Relaxed structures from a DFT study of Ga on Ru's site at the basal ⟨a⟩ edge dislocation in Ru (P63/mmc)

They can include metastable forms and reference structures, such as a clean host or a free molecule. Learned potentials proposed many of the starting structures, and made any amorphous part.

The defect in the dipole's cell (GaRu743), relaxed in PBEsol with the first 504 atoms held:
744
Lattice="41.8698 0 0 0.0729 25.5336 2.3305 0 0 9.3219" pbc="T T T"
Ru 9.901 5.577 0.554
Ru 4.471 1.298 0.74
Ru 15.733 1.311 0.733
Ru 7.262 1.406 0.698
Ru 10.095 1.443 0.69
Ru 12.938 1.419 0.696
Ru 4.173 5.471 0.749
Ru 16.022 5.474 0.738
Ru 7.103 5.578 0.681
Ru 13.245 5.621 0.669
Ru 37.989 0.869 0.803
Ru 40.768 1.008 0.784
Ru 1.676 1.15 0.764
Ru 18.534 1.159 0.763
Ru 32.416 4.92 0.789
Ru 26.981 4.971 0.786
Ru 35.134 4.976 0.785
Ru 24.264 5.072 0.781
Ru 37.849 5.077 0.781
Ru 21.541 5.201 0.775
Ru 40.57 5.202 0.775
Ru 1.43 5.335 0.768
Ru 18.815 5.339 0.767
Ru 8.628 3.496 1.405
Ru 11.547 3.532 1.365
Ru 0.19 3.17 1.537
Ru 20.036 3.173 1.536
Ru 2.963 3.311 1.514
Ru 17.249 3.324 1.504
Ru 5.788 3.47 1.456
Ru 14.428 3.473 1.461
Ru 31.063 7.032 1.546
Ru 25.691 7.139 1.548
Ru 28.376 7.061 1.546
Ru 33.751 7.065 1.547
Ru 36.436 7.144 1.549
Ru 36.339 11.405 1.531
Ru 38.963 11.541 1.546
Ru 36.548 2.911 1.566
Ru 22.799 3.031 1.552
Ru 39.3 3.033 1.553
Ru 23.013 7.254 1.551
Ru 39.115 7.257 1.551
Ru 20.35 7.39 1.56
Ru 41.782 7.389 1.557
Ru 2.553 7.53 1.575
Ru 17.712 7.539 1.58
Ru 5.15 7.698 1.622
Ru 15.136 7.723 1.636
Ru 20.576 11.691 1.563
Ru 41.578 11.687 1.561
Ru 2.316 11.837 1.58
Ru 17.971 11.848 1.583
Ru 4.92 11.984 1.602
Ru 15.368 11.998 1.605
Ru 7.533 12.089 1.621
Ru 10.146 12.115 1.636
Ru 12.755 12.094 1.623
Ru 41.43 16 1.55
Ru 2.19 16.139 1.56
Ru 18.112 16.15 1.561
Ru 4.835 16.262 1.568
Ru 7.493 16.35 1.574
Ru 15.468 16.273 1.569
Ru 10.153 16.38 1.577
Ru 12.812 16.356 1.575
Ru 7.663 7.888 1.708
Ru 12.62 7.874 1.74
Ru 10.159 7.818 1.769
Ru 11.422 5.6 2.842
Ru 8.68 5.588 2.918
Ru 8.665 1.425 3.028
Ru 11.523 1.447 3.008
Ru 14.332 1.374 3.049
Ru 5.598 5.536 3.048
Ru 39.378 0.937 3.123
Ru 0.287 1.079 3.105
Ru 19.927 1.083 3.104
Ru 3.072 1.224 3.084
Ru 17.135 1.235 3.081
Ru 5.876 1.366 3.051
Ru 28.34 4.937 3.118
Ru 31.057 4.91 3.119
Ru 33.775 4.941 3.117
Ru 25.622 5.018 3.114
Ru 36.492 5.023 3.114
Ru 22.904 5.135 3.109
Ru 39.209 5.138 3.109
Ru 0.062 5.268 3.103
Ru 20.179 5.269 3.102
Ru 2.804 5.402 3.094
Ru 17.424 5.408 3.087
Ru 14.637 5.551 3.055
Ru 28.409 9.181 3.082
Ru 31.069 9.156 3.08
Ru 33.728 9.185 3.083
Ru 25.753 9.265 3.088
Ru 36.386 9.271 3.089
Ru 23.11 9.389 3.096
Ru 39.031 9.393 3.096
Ru 20.483 9.535 3.108
Ru 41.662 9.532 3.106
Ru 2.405 9.682 3.123
Ru 17.877 9.694 3.126
Ru 38.906 13.695 3.076
Ru 20.646 13.848 3.094
Ru 41.514 13.845 3.095
Ru 2.259 13.991 3.11
Ru 18.035 14.002 3.112
Ru 4.883 14.128 3.126
Ru 15.413 14.139 3.127
Ru 7.516 14.218 3.138
Ru 12.781 14.225 3.141
Ru 10.149 14.255 3.145
Ru 41.309 18.143 3.099
Ru 2.106 18.274 3.105
Ru 18.208 18.285 3.106
Ru 4.784 18.389 3.108
Ru 15.529 18.399 3.109
Ru 7.47 18.469 3.11
Ru 10.157 18.503 3.111
Ru 12.845 18.476 3.11
Ru 41.029 22.362 3.119
Ru 1.918 22.499 3.104
Ru 18.419 22.509 3.104
Ru 4.67 22.621 3.091
Ru 15.664 22.633 3.09
Ru 7.418 22.709 3.08
Ru 10.166 22.745 3.076
Ru 12.916 22.717 3.08
Ru 4.992 9.849 3.151
Ru 15.295 9.866 3.158
Ru 7.577 9.971 3.202
Ru 10.145 9.992 3.228
Ru 12.716 9.982 3.209
Ru 10.095 3.496 3.707
Ru 12.965 3.523 3.729
Ru 4.374 3.387 3.818
Ru 15.847 3.402 3.819
Ru 7.219 3.535 3.766
Ru 6.004 24.78 3.836
Ru 14.339 24.794 3.835
Ru 8.776 24.852 3.818
Ru 11.563 24.857 3.816
Ru 37.924 2.969 3.89
Ru 21.42 3.101 3.875
Ru 40.679 3.101 3.876
Ru 1.574 3.241 3.858
Ru 18.645 3.248 3.851
Ru 29.719 7.038 3.877
Ru 32.407 7.041 3.877
Ru 27.032 7.095 3.877
Ru 35.094 7.098 3.878
Ru 24.351 7.192 3.88
Ru 37.776 7.198 3.88
Ru 21.679 7.32 3.885
Ru 40.451 7.322 3.884
Ru 1.236 7.458 3.894
Ru 19.028 7.463 3.896
Ru 3.858 7.61 3.922
Ru 16.419 7.627 3.931
Ru 37.652 11.47 3.869
Ru 21.881 11.614 3.884
Ru 40.271 11.614 3.884
Ru 1.012 11.762 3.901
Ru 19.273 11.769 3.903
Ru 3.618 11.914 3.922
Ru 16.671 11.926 3.925
Ru 6.225 12.043 3.942
Ru 14.065 12.057 3.946
Ru 40.121 15.926 3.873
Ru 0.873 16.07 3.886
Ru 19.427 16.079 3.886
Ru 3.511 16.205 3.895
Ru 16.792 16.215 3.895
Ru 6.163 16.311 3.901
Ru 14.141 16.321 3.902
Ru 8.823 16.374 3.906
Ru 11.482 16.376 3.906
Ru 0.649 20.329 3.881
Ru 3.369 20.455 3.876
Ru 16.955 20.466 3.876
Ru 6.086 20.557 3.871
Ru 8.803 20.618 3.868
Ru 11.521 20.618 3.868
Ru 14.239 20.567 3.871
Ru 39.541 24.381 3.892
Ru 0.451 24.524 3.873
Ru 19.899 24.53 3.872
Ru 3.228 24.663 3.855
Ru 17.116 24.674 3.852
Ru 6.408 7.809 3.983
Ru 13.884 7.835 4.021
Ru 8.841 12.116 3.961
Ru 11.449 12.112 3.962
Ru 8.9 7.882 4.086
Ru 11.399 7.853 4.086
Ru 10.269 5.571 5.209
Ru 13.051 5.58 5.301
Ru 40.768 1.008 5.445
Ru 1.677 1.151 5.426
Ru 18.533 1.158 5.423
Ru 4.471 1.296 5.399
Ru 15.732 1.314 5.398
Ru 7.263 1.408 5.362
Ru 10.099 1.441 5.35
Ru 12.938 1.415 5.354
Ru 32.417 4.917 5.449
Ru 26.981 4.971 5.446
Ru 35.133 4.976 5.447
Ru 24.264 5.072 5.442
Ru 37.85 5.078 5.442
Ru 21.542 5.2 5.436
Ru 40.57 5.203 5.437
Ru 1.424 5.335 5.429
Ru 18.805 5.34 5.428
Ru 4.2 5.466 5.408
Ru 16.055 5.485 5.403
Ru 6.974 5.611 5.356
Ru 27.08 9.217 5.416
Ru 29.738 9.161 5.411
Ru 32.398 9.161 5.412
Ru 35.058 9.222 5.416
Ru 24.429 9.324 5.422
Ru 37.711 9.328 5.423
Ru 21.794 9.461 5.431
Ru 40.349 9.462 5.431
Ru 1.101 9.605 5.444
Ru 19.177 9.613 5.447
Ru 40.21 13.77 5.416
Ru 0.951 13.918 5.433
Ru 19.341 13.926 5.434
Ru 3.57 14.062 5.449
Ru 0.77 18.21 5.434
Ru 3.444 18.335 5.437
Ru 16.87 18.346 5.438
Ru 6.126 18.435 5.439
Ru 14.188 18.442 5.44
Ru 8.813 18.493 5.441
Ru 11.502 18.498 5.441
Ru 0.54 22.431 5.442
Ru 3.295 22.563 5.428
Ru 17.041 22.574 5.428
Ru 6.044 22.671 5.416
Ru 8.793 22.734 5.408
Ru 11.54 22.739 5.406
Ru 14.29 22.681 5.415
Ru 37.99 0.869 5.463
Ru 3.703 9.761 5.466
Ru 16.585 9.782 5.469
Ru 6.28 9.925 5.505
Ru 14.003 9.938 5.516
Ru 16.725 14.076 5.45
Ru 6.198 14.183 5.463
Ru 8.833 14.246 5.474
Ru 14.098 14.19 5.466
Ru 11.465 14.251 5.474
Ru 8.864 9.995 5.552
Ru 11.425 9.997 5.553
Ru 8.654 3.524 6.037
Ru 5.778 3.46 6.131
Ru 11.563 3.492 6.06
Ru 14.411 3.491 6.104
Ru 10.173 24.868 6.145
Ru 36.549 2.911 6.227
Ru 22.8 3.03 6.213
Ru 39.301 3.033 6.214
Ru 0.189 3.17 6.199
Ru 20.034 3.174 6.195
Ru 2.968 3.313 6.171
Ru 17.253 3.323 6.17
Ru 31.063 7.032 6.207
Ru 25.691 7.139 6.209
Ru 28.375 7.061 6.207
Ru 33.75 7.065 6.208
Ru 36.436 7.144 6.209
Ru 23.013 7.254 6.212
Ru 39.115 7.258 6.212
Ru 20.35 7.39 6.219
Ru 41.782 7.389 6.219
Ru 2.556 7.528 6.234
Ru 17.717 7.541 6.242
Ru 36.338 11.404 6.192
Ru 38.963 11.541 6.207
Ru 20.576 11.691 6.224
Ru 41.578 11.687 6.222
Ru 2.316 11.837 6.241
Ru 17.971 11.849 6.244
Ru 41.43 15.999 6.211
Ru 2.19 16.139 6.221
Ru 18.112 16.15 6.222
Ru 4.835 16.262 6.229
Ru 7.493 16.349 6.235
Ru 15.468 16.273 6.23
Ru 10.152 16.38 6.238
Ru 12.812 16.356 6.235
Ru 41.158 20.264 6.215
Ru 2.01 20.394 6.209
Ru 18.316 20.404 6.209
Ru 4.727 20.509 6.204
Ru 15.597 20.52 6.204
Ru 7.445 20.594 6.2
Ru 10.162 20.626 6.198
Ru 12.879 20.6 6.2
Ru 40.931 24.453 6.213
Ru 1.84 24.595 6.194
Ru 18.507 24.604 6.193
Ru 4.617 24.726 6.174
Ru 15.727 24.736 6.174
Ru 7.388 24.823 6.159
Ru 12.949 24.831 6.153
Ru 5.148 7.696 6.282
Ru 15.139 7.734 6.302
Ru 4.92 11.984 6.263
Ru 15.369 11.998 6.266
Ru 7.533 12.088 6.28
Ru 10.145 12.115 6.297
Ru 12.755 12.094 6.286
Ru 10.139 7.82 6.431
Ru 7.669 7.877 6.381
Ru 12.633 7.89 6.387
Ru 8.727 5.606 7.514
Ru 11.46 5.591 7.553
Ru 3.073 1.223 7.745
Ru 17.135 1.237 7.741
Ru 5.872 1.363 7.715
Ru 8.673 1.441 7.674
Ru 11.529 1.432 7.689
Ru 14.325 1.382 7.705
Ru 5.578 5.539 7.727
Ru 14.614 5.551 7.693
Ru 28.409 9.181 7.743
Ru 31.068 9.156 7.74
Ru 33.728 9.184 7.744
Ru 25.753 9.266 7.749
Ru 38.906 13.695 7.737
Ru 7.418 22.709 7.742
Ru 10.167 22.744 7.737
Ru 12.915 22.716 7.74
Ru 39.378 0.937 7.785
Ru 0.286 1.079 7.766
Ru 19.926 1.083 7.765
Ru 28.34 4.937 7.779
Ru 31.057 4.91 7.78
Ru 33.775 4.941 7.779
Ru 25.622 5.018 7.775
Ru 36.492 5.023 7.775
Ru 22.904 5.135 7.77
Ru 39.209 5.138 7.77
Ru 0.06 5.268 7.764
Ru 20.178 5.269 7.763
Ru 2.807 5.401 7.752
Ru 17.427 5.41 7.752
Ru 36.386 9.271 7.75
Ru 23.109 9.389 7.757
Ru 39.031 9.393 7.757
Ru 20.483 9.535 7.768
Ru 41.662 9.532 7.768
Ru 2.405 9.682 7.783
Ru 17.878 9.694 7.788
Ru 4.992 9.846 7.812
Ru 15.296 9.871 7.82
Ru 20.646 13.849 7.755
Ru 41.515 13.844 7.756
Ru 2.259 13.991 7.771
Ru 18.035 14.002 7.772
Ru 4.883 14.127 7.786
Ru 15.413 14.14 7.789
Ru 7.516 14.219 7.8
Ru 12.781 14.225 7.801
Ru 10.149 14.255 7.806
Ru 41.309 18.143 7.761
Ru 2.105 18.275 7.767
Ru 18.207 18.285 7.767
Ru 4.785 18.389 7.769
Ru 15.53 18.399 7.77
Ru 7.469 18.47 7.771
Ru 10.158 18.503 7.772
Ru 12.845 18.476 7.771
Ru 41.028 22.362 7.781
Ru 1.919 22.499 7.765
Ru 18.419 22.508 7.765
Ru 4.671 22.622 7.751
Ru 15.664 22.633 7.752
Ru 7.572 9.978 7.861
Ru 10.147 9.992 7.889
Ru 12.711 9.979 7.872
Ru 7.233 3.523 8.403
Ru 10.09 3.501 8.373
Ru 12.978 3.547 8.415
Ru 21.419 3.101 8.536
Ru 40.678 3.101 8.538
Ru 1.576 3.241 8.517
Ru 18.647 3.249 8.515
Ru 4.365 3.387 8.488
Ru 15.836 3.402 8.469
Ru 29.719 7.039 8.538
Ru 32.407 7.04 8.538
Ru 27.032 7.094 8.539
Ru 35.094 7.1 8.539
Ru 24.351 7.193 8.541
Ru 37.776 7.197 8.541
Ru 21.679 7.32 8.545
Ru 40.451 7.322 8.545
Ru 37.652 11.469 8.53
Ru 21.881 11.613 8.545
Ru 40.271 11.614 8.545
Ru 40.12 15.926 8.534
Ru 0.873 16.071 8.547
Ru 19.428 16.078 8.547
Ru 0.649 20.33 8.542
Ru 3.37 20.455 8.537
Ru 16.956 20.466 8.537
Ru 6.086 20.557 8.532
Ru 8.803 20.615 8.529
Ru 11.521 20.622 8.529
Ru 14.238 20.566 8.532
Ru 0.45 24.524 8.534
Ru 19.899 24.531 8.533
Ru 3.229 24.663 8.515
Ru 17.116 24.675 8.513
Ru 6.003 24.781 8.498
Ru 8.778 24.85 8.479
Ru 14.338 24.793 8.495
Ru 11.565 24.858 8.479
Ru 37.923 2.969 8.551
Ru 1.237 7.458 8.554
Ru 19.03 7.463 8.559
Ru 3.858 7.607 8.583
Ru 16.42 7.631 8.595
Ru 1.012 11.762 8.562
Ru 19.273 11.769 8.564
Ru 3.618 11.912 8.583
Ru 16.671 11.928 8.587
Ru 6.224 12.047 8.604
Ru 8.841 12.112 8.62
Ru 11.449 12.118 8.625
Ru 14.064 12.053 8.607
Ru 3.511 16.204 8.556
Ru 16.792 16.216 8.557
Ru 6.163 16.312 8.562
Ru 14.141 16.32 8.564
Ru 8.823 16.373 8.567
Ru 11.483 16.377 8.567
Ru 39.541 24.382 8.554
Ru 6.411 7.811 8.66
Ru 13.888 7.837 8.66
Ru 8.905 7.877 8.739
Ru 11.405 7.865 8.753
Ru 27.08 9.218 10.076
Ru 29.738 9.159 10.072
Ru 32.398 9.162 10.073
Ru 35.058 9.221 10.077
Ru 24.429 9.323 10.083
Ru 37.71 9.328 10.084
Ru 21.794 9.461 10.093
Ru 40.349 9.461 10.092
Ru 1.102 9.605 10.105
Ru 19.177 9.613 10.107
Ru 3.701 9.763 10.126
Ru 16.581 9.779 10.133
Ru 40.21 13.77 10.077
Ru 0.951 13.918 10.094
Ru 19.341 13.926 10.095
Ru 3.57 14.063 10.11
Ru 16.725 14.075 10.112
Ru 6.198 14.181 10.124
Ru 8.833 14.248 10.134
Ru 11.465 14.249 10.136
Ru 14.098 14.192 10.126
Ru 0.77 18.21 10.094
Ru 3.444 18.335 10.098
Ru 16.87 18.346 10.099
Ru 6.126 18.434 10.101
Ru 14.188 18.444 10.101
Ru 8.813 18.495 10.102
Ru 11.502 18.497 10.102
Ru 0.54 22.431 10.102
Ru 3.295 22.563 10.089
Ru 17.041 22.575 10.089
Ru 6.044 22.671 10.077
Ru 8.793 22.735 10.068
Ru 11.541 22.739 10.069
Ru 14.289 22.68 10.076
Ru 6.283 9.923 10.167
Ru 14.004 9.938 10.177
Ru 8.863 10.001 10.21
Ru 11.424 9.991 10.218
Ru 4.617 24.724 10.837
Ru 15.725 24.739 10.833
Ru 7.392 24.823 10.816
Ru 12.953 24.833 10.817
Ru 10.167 24.869 10.807
Ru 41.159 20.264 10.876
Ru 2.01 20.394 10.87
Ru 18.316 20.404 10.87
Ru 4.728 20.509 10.865
Ru 15.597 20.52 10.865
Ru 7.445 20.593 10.861
Ru 10.162 20.626 10.859
Ru 12.88 20.6 10.861
Ru 40.932 24.453 10.874
Ru 1.84 24.595 10.855
Ru 18.506 24.604 10.854
Ru 26.893 0.721 0.814
Ru 29.661 0.652 0.821
Ru 32.443 0.666 0.824
Ru 35.219 0.757 0.815
Ru 24.105 0.863 0.799
Ru 21.319 1.01 0.782
Ru 29.698 4.915 0.785
Ru 28.437 11.308 1.52
Ru 31.07 11.277 1.517
Ru 33.706 11.311 1.524
Ru 25.806 11.396 1.533
Ru 23.185 11.536 1.547
Ru 31.065 15.529 1.454
Ru 28.496 15.554 1.467
Ru 33.64 15.562 1.484
Ru 25.917 15.667 1.507
Ru 36.217 15.702 1.518
Ru 23.338 15.844 1.536
Ru 38.812 15.853 1.538
Ru 28.309 2.809 1.571
Ru 31.051 2.783 1.573
Ru 33.797 2.823 1.57
Ru 25.562 2.898 1.562
Ru 20.734 16.003 1.551
Ru 31.044 17.643 2.939
Ru 28.458 13.436 3.043
Ru 31.071 13.405 3.034
Ru 33.687 13.447 3.049
Ru 28.573 17.637 2.97
Ru 33.541 17.663 3.005
Ru 26.061 17.812 3.032
Ru 28.28 0.68 3.149
Ru 33.832 0.712 3.149
Ru 25.499 0.791 3.136
Ru 36.607 0.815 3.137
Ru 22.713 0.937 3.12
Ru 25.848 13.538 3.058
Ru 36.298 13.553 3.061
Ru 23.248 13.69 3.077
Ru 36.059 17.851 3.057
Ru 23.494 17.998 3.083
Ru 38.666 18.003 3.088
Ru 20.865 18.149 3.098
Ru 23.955 22.22 3.14
Ru 38.271 22.224 3.136
Ru 21.178 22.368 3.118
Ru 31.05 0.651 3.155
Ru 29.697 21.946 3.243
Ru 32.638 21.99 3.207
Ru 26.785 22.055 3.179
Ru 35.475 22.089 3.179
Ru 29.786 15.521 3.789
Ru 32.346 15.535 3.792
Ru 27.209 15.599 3.815
Ru 34.932 15.618 3.837
Ru 26.936 2.848 3.896
Ru 29.68 2.785 3.905
Ru 32.424 2.796 3.903
Ru 35.174 2.865 3.897
Ru 24.182 2.962 3.886
Ru 27.121 11.343 3.857
Ru 29.754 11.282 3.85
Ru 32.388 11.288 3.851
Ru 35.023 11.354 3.859
Ru 24.494 11.462 3.869
Ru 24.631 15.757 3.858
Ru 37.515 15.777 3.86
Ru 22.039 15.926 3.874
Ru 25.154 20.062 3.909
Ru 37.069 20.067 3.903
Ru 22.394 20.201 3.888
Ru 39.802 20.196 3.89
Ru 19.673 20.339 3.882
Ru 28.309 24.081 3.945
Ru 31.133 24.069 3.936
Ru 33.966 24.121 3.935
Ru 25.487 24.219 3.908
Ru 36.762 24.247 3.911
Ru 22.683 24.382 3.889
Ru 27.904 19.878 3.989
Ru 34.231 19.962 3.976
Ru 31.459 19.881 4.092
Ru 32.294 17.613 5.291
Ru 27.315 17.687 5.334
Ru 29.793 17.674 5.258
Ru 21.319 1.01 5.444
Ru 29.699 4.911 5.448
Ru 29.766 13.415 5.368
Ru 32.378 13.418 5.373
Ru 27.151 13.477 5.381
Ru 34.994 13.492 5.386
Ru 24.547 13.608 5.398
Ru 37.601 13.623 5.401
Ru 21.947 13.769 5.416
Ru 34.789 17.746 5.356
Ru 24.789 17.911 5.393
Ru 37.359 17.931 5.406
Ru 22.183 18.077 5.422
Ru 39.983 18.072 5.428
Ru 19.538 18.218 5.434
Ru 19.796 22.44 5.441
Ru 26.889 0.731 5.469
Ru 29.665 0.656 5.486
Ru 32.44 0.677 5.484
Ru 35.222 0.764 5.472
Ru 24.104 0.865 5.458
Ru 34.049 22.028 5.541
Ru 25.36 22.142 5.486
Ru 36.879 22.158 5.48
Ru 22.566 22.293 5.458
Ru 39.654 22.293 5.458
Ru 28.273 21.937 5.552
Ru 31.168 22 5.553
Ru 28.498 15.547 6.129
Ru 31.064 15.523 6.121
Ru 33.643 15.555 6.149
Ru 28.307 2.809 6.233
Ru 31.052 2.783 6.237
Ru 33.799 2.825 6.232
Ru 25.56 2.901 6.223
Ru 28.438 11.309 6.183
Ru 31.07 11.277 6.18
Ru 33.706 11.315 6.184
Ru 25.806 11.398 6.194
Ru 23.185 11.536 6.208
Ru 25.915 15.664 6.172
Ru 36.224 15.695 6.181
Ru 23.337 15.843 6.196
Ru 38.813 15.853 6.2
Ru 20.734 16.004 6.212
Ru 35.701 19.998 6.249
Ru 23.775 20.131 6.225
Ru 38.429 20.132 6.226
Ru 21.033 20.271 6.215
Ru 26.906 24.137 6.248
Ru 24.08 24.305 6.228
Ru 38.156 24.317 6.23
Ru 21.291 24.458 6.21
Ru 26.545 19.983 6.262
Ru 29.712 24.054 6.287
Ru 32.557 24.093 6.269
Ru 35.369 24.185 6.25
Ru 29.935 19.907 6.444
Ru 32.639 19.961 6.364
Ru 28.585 17.651 7.595
Ru 31.03 17.666 7.6
Ru 33.535 17.661 7.639
Ru 28.46 13.441 7.706
Ru 31.07 13.416 7.701
Ru 33.686 13.442 7.712
Ru 25.849 13.538 7.721
Ru 36.297 13.556 7.724
Ru 23.248 13.69 7.738
Ru 26.067 17.814 7.694
Ru 36.058 17.857 7.724
Ru 23.497 18 7.742
Ru 28.28 0.681 7.811
Ru 31.05 0.651 7.818
Ru 33.834 0.716 7.812
Ru 25.496 0.796 7.797
Ru 36.608 0.816 7.798
Ru 22.712 0.938 7.782
Ru 38.663 18.002 7.751
Ru 20.866 18.149 7.76
Ru 26.777 22.058 7.836
Ru 35.48 22.088 7.828
Ru 23.959 22.22 7.802
Ru 38.27 22.226 7.799
Ru 21.178 22.368 7.779
Ru 29.694 21.955 7.934
Ru 32.643 22.037 7.89
Ru 24.182 2.963 8.548
Ru 27.121 11.345 8.518
Ru 29.754 11.286 8.51
Ru 32.387 11.287 8.511
Ru 35.023 11.356 8.52
Ru 24.494 11.463 8.531
Ru 29.782 15.543 8.452
Ru 32.354 15.528 8.465
Ru 27.206 15.599 8.482
Ru 34.93 15.628 8.499
Ru 24.631 15.759 8.517
Ru 37.513 15.776 8.523
Ru 22.04 15.926 8.536
Ru 22.394 20.201 8.549
Ru 19.674 20.339 8.543
Ru 22.683 24.383 8.549
Ru 26.935 2.849 8.559
Ru 29.68 2.777 8.566
Ru 32.424 2.797 8.565
Ru 35.175 2.865 8.56
Ru 27.934 19.887 8.604
Ru 34.236 19.966 8.599
Ru 25.159 20.061 8.57
Ru 37.067 20.07 8.57
Ru 39.801 20.195 8.551
Ru 28.298 24.099 8.594
Ru 31.133 24.06 8.611
Ru 33.978 24.147 8.592
Ru 25.485 24.229 8.567
Ru 36.762 24.25 8.57
Ru 31.433 19.914 8.711
Ru 29.796 17.699 9.909
Ru 32.26 17.663 9.937
Ru 29.766 13.415 10.032
Ru 32.377 13.421 10.037
Ru 27.154 13.481 10.044
Ru 34.993 13.493 10.047
Ru 27.322 17.711 9.998
Ru 34.781 17.766 10.019
Ru 24.547 13.608 10.058
Ru 37.599 13.625 10.062
Ru 21.947 13.769 10.077
Ru 24.787 17.909 10.051
Ru 37.352 17.935 10.069
Ru 22.183 18.077 10.083
Ru 39.982 18.071 10.087
Ru 19.538 18.218 10.094
Ru 25.365 22.148 10.146
Ru 36.883 22.157 10.146
Ru 22.56 22.294 10.119
Ru 39.655 22.294 10.117
Ru 19.796 22.44 10.102
Ru 28.201 21.998 10.192
Ru 31.21 21.981 10.246
Ru 34.07 22.052 10.18
Ru 26.5 19.973 10.923
Ru 35.658 20.018 10.91
Ru 23.777 20.133 10.883
Ru 38.446 20.13 10.887
Ru 21.031 20.27 10.876
Ru 29.714 24.029 10.943
Ru 32.567 24.094 10.932
Ru 26.891 24.155 10.914
Ru 35.372 24.19 10.914
Ru 24.079 24.306 10.887
Ru 38.158 24.316 10.891
Ru 21.29 24.458 10.871
Ru 32.953 19.888 11.002
Ga 29.654 19.913 11.075
